Relaxed structures from a DFT study of randomly placed Co vacancies in CoAl (Pm-3m); 11.8 per 100 lattice sites, or 24% of the Co sites

They can include metastable forms, forms that only their symmetry keeps from distorting, and reference structures, such as a clean host or a free molecule. Many lattices were held, and may come from another functional. Learned potentials proposed many of the starting structures, and made any amorphous part.

A periodic cell (106 Al and 81 Co atoms), relaxed in PBEsol with the lattice free:
187
Lattice="-0.0125 -11.1907 5.6307 2.7987 -5.5818 -11.2402 14.0595 2.8133 2.8154" pbc="T T T"
Al 4.162 -7.018 -9.844
Co 2.829 -5.576 -8.477
Co 5.659 -8.361 -8.443
Co 5.57 -5.587 -8.432
Co 8.406 -5.565 -8.408
Co 11.233 -5.571 -8.427
Al 4.162 -4.142 -7.073
Al 4.154 -12.513 -6.969
Al 4.118 -9.735 -6.983
Al 6.968 -9.736 -6.982
Al 4.157 -7.027 -7.044
Al 6.968 -6.964 -6.984
Al 9.839 -6.957 -7.001
Al 12.654 -7.001 -7.027
Al 6.993 -4.202 -6.998
Al 9.809 -4.155 -6.989
Al 12.655 -4.119 -7.026
Al 15.429 -4.138 -6.991
Co 2.792 -14.029 -5.682
Co 13.991 -5.55 -5.654
Co 5.552 -13.978 -5.62
Co 5.676 -11.241 -5.6
Co 8.376 -11.1 -5.597
Co 8.448 -8.379 -5.583
Co 11.263 -8.342 -5.63
Co 8.405 -5.606 -5.613
Co 11.248 -5.536 -5.601
Co 2.78 -2.861 -5.593
Co 11.25 -2.765 -5.634
Co 2.802 -8.262 -5.535
Al 9.811 -12.541 -4.264
Al 4.198 -9.793 -4.3
Al 1.378 -4.266 -4.282
Al 15.516 -4.249 -4.292
Al 9.766 -1.419 -4.254
Al 15.496 -1.394 -4.3
Al 7.004 -15.365 -4.247
Al 4.173 -15.345 -4.214
Al 4.105 -12.595 -4.204
Al 7.091 -12.58 -4.207
Al 12.602 -12.524 -4.225
Al 6.981 -9.754 -4.189
Al 9.86 -9.825 -4.222
Al 12.655 -9.771 -4.239
Al 6.989 -6.972 -4.216
Al 9.851 -6.958 -4.199
Al 12.713 -6.962 -4.204
Al 15.461 -6.957 -4.203
Al 4.188 -6.936 -4.19
Al 7.052 -4.185 -4.248
Al 12.693 -4.188 -4.193
Al 4.211 -4.144 -4.22
Al 9.776 -4.139 -4.236
Al 12.689 -1.417 -4.241
Al 15.476 -9.669 -4.141
Co 14.022 -13.997 -2.904
Co 5.523 -11.194 -2.851
Co 5.676 -2.876 -2.854
Co 11.223 -2.783 -2.878
Co 5.699 -13.977 -2.831
Co 8.423 -14.019 -2.793
Co 11.2 -13.924 -2.804
Co 2.781 -11.152 -2.754
Co 11.259 -11.172 -2.775
Co 2.795 -8.422 -2.823
Co 5.591 -8.357 -2.776
Co 11.239 -8.383 -2.816
Co 13.993 -8.403 -2.769
Co 8.415 -8.334 -2.813
Co 5.596 -5.559 -2.83
Co 8.409 -5.538 -2.808
Co 11.216 -5.527 -2.789
Co 8.399 -2.758 -2.73
Al 15.47 -6.992 -1.484
Al 12.692 -1.458 -1.483
Al 1.426 -1.441 -1.452
Al 4.233 -1.434 -1.483
Al 4.23 -12.666 -1.387
Al 9.736 -12.557 -1.412
Al 12.725 -12.576 -1.409
Al 7.052 -12.542 -1.435
Al 15.389 -12.527 -1.397
Al 1.39 -9.78 -1.371
Al 4.207 -9.779 -1.385
Al 7.032 -9.796 -1.447
Al 9.779 -9.803 -1.431
Al 12.665 -9.813 -1.406
Al 15.492 -9.82 -1.418
Al 7.016 -6.969 -1.398
Al 9.826 -6.962 -1.401
Al 1.452 -6.948 -1.407
Al 4.162 -6.935 -1.427
Al 12.681 -6.909 -1.432
Al 1.449 -4.206 -1.423
Al 15.397 -4.18 -1.409
Al 9.854 -4.135 -1.361
Al 6.927 -1.373 -1.413
Al 9.884 -1.389 -1.364
Al 7.004 -4.15 -1.332
Al 4.261 -4.118 -1.341
Al 12.586 -4.115 -1.348
Co 5.642 -11.166 -0.053
Co 2.839 -11.238 0.047
Co 11.194 -11.211 -0.027
Co 2.823 -8.367 0.018
Co 5.614 -8.371 0.042
Co 8.41 -8.373 0.009
Co 11.238 -8.393 -0.012
Co 14.071 -8.361 -0.025
Co 5.613 -5.622 -0.02
Co 11.242 -5.599 0.026
Co 8.419 -5.547 0.02
Co 14.049 -5.526 0.049
Co 2.758 -2.822 0.02
Co 14.063 -2.763 0.028
Co 14.054 -0.06 -0.042
Co 2.84 -0.038 -0.048
Co 8.355 -0.045 0.001
Co 8.372 -11.152 0.06
Co 14.001 -11.146 0.062
Co 2.852 -5.53 0.077
Co 8.47 -2.761 0.06
Co 5.601 -0.004 0.056
Al 12.615 1.352 1.35
Al 1.426 -12.629 1.449
Al 1.397 -9.778 1.422
Al 4.245 -9.835 1.445
Al 9.83 -9.786 1.426
Al 12.629 -9.769 1.416
Al 15.499 -9.799 1.381
Al 1.429 -6.984 1.425
Al 9.831 -7.003 1.413
Al 12.657 -6.988 1.421
Al 6.945 -4.192 1.444
Al 9.873 -4.145 1.426
Al 12.635 -4.143 1.445
Al 4.233 -1.441 1.375
Al 6.974 -1.432 1.417
Al 9.858 -1.383 1.449
Al 12.599 -1.402 1.423
Al 9.857 1.336 1.372
Al 4.258 -12.619 1.451
Al 6.96 -12.545 1.458
Al 6.992 -9.811 1.463
Al 4.234 -6.925 1.471
Al 7.004 -6.932 1.46
Al 4.293 -4.179 1.454
Al 1.345 -4.141 1.478
Co 14.024 0.005 2.735
Co 2.763 -11.155 2.812
Co 11.263 -11.235 2.785
Co 14.082 -11.171 2.792
Co 2.86 -8.357 2.848
Co 5.624 -8.376 2.796
Co 14.056 -8.381 2.834
Co 8.494 -5.577 2.791
Co 11.244 -5.578 2.807
Co 8.381 -2.812 2.827
Co 14.094 -2.765 2.819
Co 14.022 2.796 2.808
Co 8.468 -11.189 2.858
Co 8.388 -8.375 2.859
Co 11.234 -8.394 2.853
Co 14.042 -5.554 2.857
Co 2.75 -5.542 2.886
Co 5.611 -2.752 2.91
Co 11.25 0 2.869
Al 1.393 -9.813 4.21
Al 4.263 -9.805 4.218
Al 6.961 -9.782 4.247
Al 12.618 -9.839 4.235
Al 4.29 -7.001 4.249
Al 7.035 -4.264 4.23
Al 9.82 -4.198 4.229
Al 12.595 -4.176 4.232
Al 9.869 -9.851 4.258
Al 7.022 -6.956 4.3
Al 9.816 -6.953 4.251
Al 12.619 -6.936 4.264
Al 12.696 -1.337 4.292
Co 8.504 -8.441 5.628
Co 11.231 -8.355 5.62
Co 14.007 -8.409 5.622
Co 14.025 -2.84 5.562
Co 14.062 -5.565 5.657
Al 7.006 -9.752 7.008
Al 12.594 -6.935 7.027

A periodic cell (106 Al and 81 Co atoms), relaxed in PBEsol with the lattice free:
187
Lattice="-2.8032 5.6375 -11.2195 2.7967 -11.2608 -5.601 -14.0077 -2.8199 -0.0027" pbc="T T T"
Al -12.621 -7.027 -15.387
Al -9.873 -7.034 -15.408
Al -6.966 -6.993 -15.43
Al -7.099 -4.172 -15.353
Al -4.225 -4.245 -15.429
Al -1.373 -4.173 -15.39
Al -4.154 -7.068 -15.337
Co -5.587 -2.784 -14.068
Co -8.393 -8.384 -14.018
Co -8.462 -5.672 -14.023
Co -2.773 -5.557 -14.045
Co -0.004 -5.587 -13.983
Co -14.024 -2.827 -13.999
Co -2.841 -2.78 -14.034
Al -12.569 -9.812 -12.653
Al -9.852 -9.781 -12.66
Al -1.443 -7.07 -12.656
Al -4.199 -7.006 -12.684
Al -9.787 -4.224 -12.654
Al -7.015 -4.212 -12.683
Al -4.251 -4.241 -12.669
Al -4.244 1.442 -12.669
Al -12.633 -6.999 -12.581
Al -9.858 -7.019 -12.615
Al -6.95 -6.976 -12.645
Al -12.607 -4.151 -12.618
Al -1.386 -4.167 -12.617
Al -12.603 -1.453 -12.582
Al -7.058 -1.46 -12.638
Al -15.369 -1.438 -12.564
Al -9.801 -1.438 -12.644
Al -4.229 -1.385 -12.626
Al -1.408 -1.379 -12.644
Al -7.034 1.428 -12.638
Co -8.404 -5.602 -11.255
Co -2.804 -5.59 -11.258
Co -2.774 -2.777 -11.262
Co -5.633 2.832 -11.253
Co -14.004 2.872 -11.254
Co -0.015 -8.458 -11.22
Co -11.239 -8.398 -11.176
Co -8.41 -8.423 -11.235
Co -5.561 -8.419 -11.232
Co -2.832 -8.403 -11.176
Co -11.264 -5.572 -11.19
Co -5.596 -5.592 -11.174
Co -0.001 -5.637 -11.212
Co -11.134 -2.84 -11.246
Co -8.426 -2.823 -11.154
Co -5.614 -2.822 -11.239
Co -11.212 -0.036 -11.179
Co -8.429 -0.02 -11.241
Co -5.63 0.019 -11.22
Co -2.863 0.008 -11.212
Co -13.995 0.055 -11.192
Co -16.793 2.815 -11.219
Co -2.814 2.807 -11.198
Co -11.188 2.858 -11.239
Co -8.369 2.804 -11.144
Al -15.373 -1.45 -9.851
Al -12.598 -9.888 -9.776
Al -9.872 -9.866 -9.795
Al -6.985 -9.859 -9.848
Al -4.203 -9.89 -9.812
Al -12.664 -6.963 -9.784
Al -9.809 -7.006 -9.822
Al -7.006 -7.024 -9.828
Al -4.208 -7.013 -9.806
Al -1.411 -7.046 -9.818
Al -7.01 -4.216 -9.801
Al -4.161 -4.171 -9.79
Al -1.422 -4.183 -9.819
Al -12.61 -1.499 -9.816
Al -7.013 -1.418 -9.826
Al -4.184 -1.44 -9.788
Al -1.422 -1.385 -9.817
Al -9.816 1.394 -9.814
Al -6.976 1.414 -9.784
Al -15.36 1.459 -9.785
Al -12.614 1.459 -9.79
Al -4.252 1.456 -9.769
Al -4.198 4.206 -9.782
Al -9.828 -4.194 -9.741
Al -12.564 -4.149 -9.712
Al -9.842 -1.44 -9.727
Co -8.393 -11.278 -8.481
Co -5.616 -8.428 -8.451
Co -2.789 -5.662 -8.457
Co -13.965 -0.058 -8.451
Co -8.425 -8.466 -8.425
Co -2.84 -8.486 -8.363
Co -11.228 -8.374 -8.429
Co -0.062 -8.45 -8.403
Co -8.41 -5.631 -8.433
Co -5.591 -5.607 -8.373
Co -0.033 -5.607 -8.396
Co -14.078 -2.881 -8.363
Co -5.636 -2.828 -8.404
Co -5.621 -0.061 -8.427
Co -11.199 0.04 -8.36
Co -8.368 -0.007 -8.421
Co -2.841 0.06 -8.406
Co -8.437 2.792 -8.412
Co -2.732 2.844 -8.413
Co -11.166 -5.65 -8.298
Co -8.381 -2.801 -8.319
Al -9.854 -12.662 -7.088
Al -6.977 -9.907 -7.063
Al 1.41 -9.855 -7.053
Al -4.125 -4.222 -7.053
Al -6.936 1.456 -7.052
Al -4.238 -9.952 -7.005
Al -12.552 -9.873 -7.044
Al -9.879 -9.851 -7.041
Al -1.427 -9.882 -6.956
Al -12.617 -7.041 -6.998
Al -7.036 -7.028 -7.009
Al -4.178 -7.028 -6.993
Al -1.438 -7.033 -6.981
Al -12.624 -4.254 -7.048
Al -7.029 -4.275 -6.965
Al -9.79 -4.216 -6.974
Al -1.443 -1.451 -7.009
Al -12.577 -1.439 -7.035
Al -4.22 -1.386 -7.018
Al -9.763 1.398 -6.974
Al -4.271 1.415 -7.007
Al -1.401 1.413 -7.011
Al -9.784 -7.068 -6.944
Al -1.482 -4.269 -6.932
Al -6.969 -1.371 -6.93
Al -9.748 -1.335 -6.929
Co -5.621 -8.457 -5.667
Co -14.011 0.022 -5.68
Co -11.214 -11.315 -5.616
Co -8.489 -11.271 -5.642
Co 0.04 -11.279 -5.57
Co -8.37 -8.495 -5.635
Co -2.831 -8.487 -5.566
Co 0.021 -8.441 -5.61
Co -5.597 -5.665 -5.601
Co 0.047 -5.635 -5.629
Co -5.556 -2.906 -5.646
Co -13.972 -2.841 -5.638
Co -8.36 -2.808 -5.576
Co -2.849 -2.767 -5.629
Co -11.259 0.039 -5.61
Co -2.751 -0.007 -5.597
Co -5.656 -11.255 -5.514
Al -9.89 -9.794 -4.284
Al -1.441 -6.975 -4.254
Al -12.588 -4.259 -4.252
Al -4.128 -4.273 -4.254
Al -9.845 -1.457 -4.275
Al -4.229 1.391 -4.264
Al -7.063 -9.865 -4.171
Al -4.24 -7.074 -4.2
Al -12.587 -7.049 -4.244
Al -7.046 -7.041 -4.24
Al 1.442 -7.048 -4.201
Al -9.786 -4.271 -4.238
Al -6.982 -4.228 -4.186
Al -1.424 -4.175 -4.227
Al -1.387 -1.498 -4.21
Al -12.621 -1.434 -4.246
Al -4.243 -1.39 -4.241
Al -1.358 1.437 -4.183
Al -9.686 -7.141 -4.124
Al -6.913 -1.491 -4.103
Co -11.149 -5.676 -2.842
Co -2.862 -5.656 -2.774
Co -8.36 -5.625 -2.755
Co -5.609 -5.644 -2.83
Co -0.021 -5.607 -2.84
Co -14.016 -2.909 -2.844
Co 0.082 -2.856 -2.776
Co -11.225 -2.839 -2.805
Co -8.467 -2.844 -2.837
Co -5.562 0.024 -2.842
Co -2.83 0.015 -2.812
Al -1.43 -1.451 -1.45
Al -9.767 -1.363 -1.457
Al -12.594 -4.244 -1.395
Al -9.797 -4.232 -1.39
Al -6.967 -4.164 -1.421
Al -6.978 -1.375 -1.425
Al -4.279 -1.351 -1.343

A periodic cell (106 Al and 81 Co atoms), relaxed in PBEsol with the lattice free:
187
Lattice="-0.0041 -5.6253 11.2227 -8.3846 8.4226 5.6068 -11.2129 -8.4524 -2.8087" pbc="T T T"
Al -12.645 -7.037 -1.435
Al -9.868 -7.01 -1.42
Co -8.432 -5.675 -0.063
Co -11.27 -8.458 -0.03
Co -14.003 -5.676 0.015
Co -8.385 -2.875 0
Co -5.593 -2.817 -0.027
Co -0.028 0.007 0.043
Al -9.744 -1.364 1.339
Al -12.589 -7.063 1.392
Al -9.845 -7.047 1.399
Al -15.44 -4.288 1.424
Al -12.546 -4.281 1.38
Al -9.784 -4.289 1.391
Al -7.034 -4.282 1.421
Al -4.176 -4.272 1.355
Al -7.001 -1.403 1.377
Al -4.226 -1.385 1.358
Al -1.453 -1.394 1.358
Al -12.622 -1.384 1.453
Co -11.162 -2.826 2.718
Co -8.428 -8.476 2.808
Co -13.96 -5.675 2.774
Co -5.551 -5.651 2.768
Co -13.976 -2.92 2.801
Co -16.808 -2.789 2.794
Co -8.423 -2.799 2.784
Co -5.618 -2.806 2.789
Co -2.813 -2.802 2.767
Co -16.875 0.008 2.772
Co -11.097 -0.032 2.799
Co -8.347 -0.036 2.843
Co -5.59 0.029 2.805
Co -2.844 0.021 2.766
Co -5.556 2.77 2.75
Al -12.636 1.317 4.116
Al -12.634 -9.812 4.17
Al -9.868 -9.81 4.174
Al -12.574 -7.053 4.171
Al -9.812 -7.034 4.175
Al -7.072 -6.992 4.175
Al -15.448 -4.295 4.159
Al -12.493 -4.252 4.183
Al -7.045 -4.257 4.151
Al -9.836 -4.192 4.246
Al -4.219 -4.209 4.201
Al -12.592 -1.464 4.188
Al -18.219 -1.445 4.201
Al -15.367 -1.398 4.165
Al -4.201 -1.394 4.22
Al -1.436 -1.386 4.202
Al -15.37 1.308 4.163
Al -9.803 1.426 4.184
Al -7.016 1.439 4.189
Al -12.549 4.14 4.199
Al -6.973 4.141 4.211
Al -9.79 4.174 4.21
Al -9.809 -1.465 4.252
Al -6.949 -1.358 4.265
Al -4.2 1.403 4.255
Co -11.257 -11.228 5.523
Co -13.953 -5.63 5.531
Co -5.639 -5.628 5.542
Co -11.225 0.001 5.517
Co -8.419 -8.451 5.604
Co -11.242 -8.449 5.645
Co -11.168 -5.687 5.641
Co -16.83 -2.862 5.589
Co -14.039 -2.845 5.573
Co -8.317 -2.802 5.574
Co -5.571 -2.836 5.628
Co -2.794 -2.821 5.593
Co -16.829 -0.02 5.601
Co -14.01 2.742 5.595
Co -8.414 2.769 5.592
Co -11.208 5.603 5.592
Co -8.404 5.563 5.598
Co -13.981 -8.453 5.67
Co -8.429 -5.594 5.67
Co -13.973 -0.035 5.669
Co -8.466 0.041 5.681
Al -9.867 -9.897 7.048
Al -9.803 -7.067 7.039
Al -6.971 -7.011 7.042
Al -4.256 -7.017 7.047
Al -15.343 -4.264 7.047
Al -4.252 -4.254 7.029
Al -1.4 -4.256 6.978
Al -12.577 -4.22 6.977
Al -9.783 -4.115 7.031
Al -18.25 -1.402 7.028
Al -15.427 -1.435 6.99
Al -12.515 -1.409 7.017
Al -6.973 -1.381 7.015
Al -4.166 -1.364 6.996
Al -15.45 1.411 7.039
Al -12.526 1.366 7.016
Al -4.162 1.405 6.996
Al -9.79 4.137 7.032
Al -6.984 4.138 7.014
Al -12.599 -9.922 7.058
Al -15.339 -7.013 7.062
Al -12.618 -6.985 7.065
Al -6.985 -4.205 7.081
Al -9.841 -1.435 7.053
Al -9.868 1.39 7.079
Al -6.991 1.461 7.055
Co -8.384 -11.286 8.4
Co -13.974 -8.472 8.449
Co -8.407 -8.476 8.413
Co -5.591 -8.506 8.414
Co -8.388 -5.674 8.422
Co -11.133 -5.6 8.442
Co -2.827 -5.604 8.387
Co -16.814 -2.86 8.424
Co -13.991 -2.764 8.352
Co -2.754 -2.841 8.391
Co -5.53 -2.741 8.408
Co -14.059 -0.01 8.438
Co -8.333 0.024 8.44
Co -5.541 0.053 8.437
Co -8.411 5.624 8.425
Co -11.24 -8.442 8.461
Co -16.833 -5.639 8.453
Co -11.275 -2.889 8.471
Co -11.198 2.829 8.475
Co -5.541 2.797 8.504
Al -7.051 -4.189 9.735
Al -9.812 -1.409 9.724
Al -9.834 -9.875 9.814
Al -7.014 -9.872 9.824
Al -15.382 -7.05 9.811
Al -12.61 -6.998 9.807
Al -7.002 -7.036 9.8
Al -4.217 -6.994 9.803
Al -18.235 -4.262 9.832
Al -1.333 -4.274 9.756
Al -15.337 -4.199 9.833
Al -12.69 -4.203 9.848
Al -9.715 -4.236 9.827
Al -4.202 -4.209 9.794
Al -12.604 -1.417 9.843
Al -6.996 -1.419 9.784
Al -12.567 1.324 9.783
Al -9.851 1.327 9.789
Al -9.781 4.168 9.809
Al -7.003 4.196 9.808
Al -12.598 -9.897 9.86
Al -9.766 -6.999 9.872
Al -15.378 -1.47 9.861
Al -4.145 -1.445 9.862
Al -6.998 1.414 9.857
Co -14 -8.482 11.228
Co -11.192 -8.416 11.212
Co -14.011 -5.694 11.224
Co -16.739 -5.635 11.203
Co -11.288 -5.583 11.233
Co -5.667 -2.86 11.171
Co -16.881 -2.842 11.226
Co -11.088 -2.827 11.186
Co -8.395 -2.779 11.236
Co -14.002 0.029 11.228
Co -8.404 -0.03 11.214
Co -5.566 0.001 11.243
Co -11.232 2.766 11.216
Co -8.418 5.589 11.187
Co -11.207 -0.047 11.297
Al -4.215 -4.217 12.538
Al -9.745 -4.263 12.599
Al -18.288 -4.232 12.602
Al -15.324 -4.228 12.61
Al -7.062 -4.212 12.63
Al -15.357 -1.483 12.571
Al -12.58 -1.516 12.629
Al -4.166 -1.466 12.595
Al -7.007 -1.439 12.65
Al -9.79 1.405 12.611
Al -7.004 1.401 12.637
Al -15.381 -7.04 12.665
Al -12.603 -4.179 12.656
Al -9.815 -1.452 12.673
Co -8.411 -0.009 14.016
Co -5.61 -0.032 14.047
Co -14.009 -2.823 14.09
Co -11.176 0.018 14.081
Al -7.039 1.442 15.389
Al -9.801 1.465 15.436
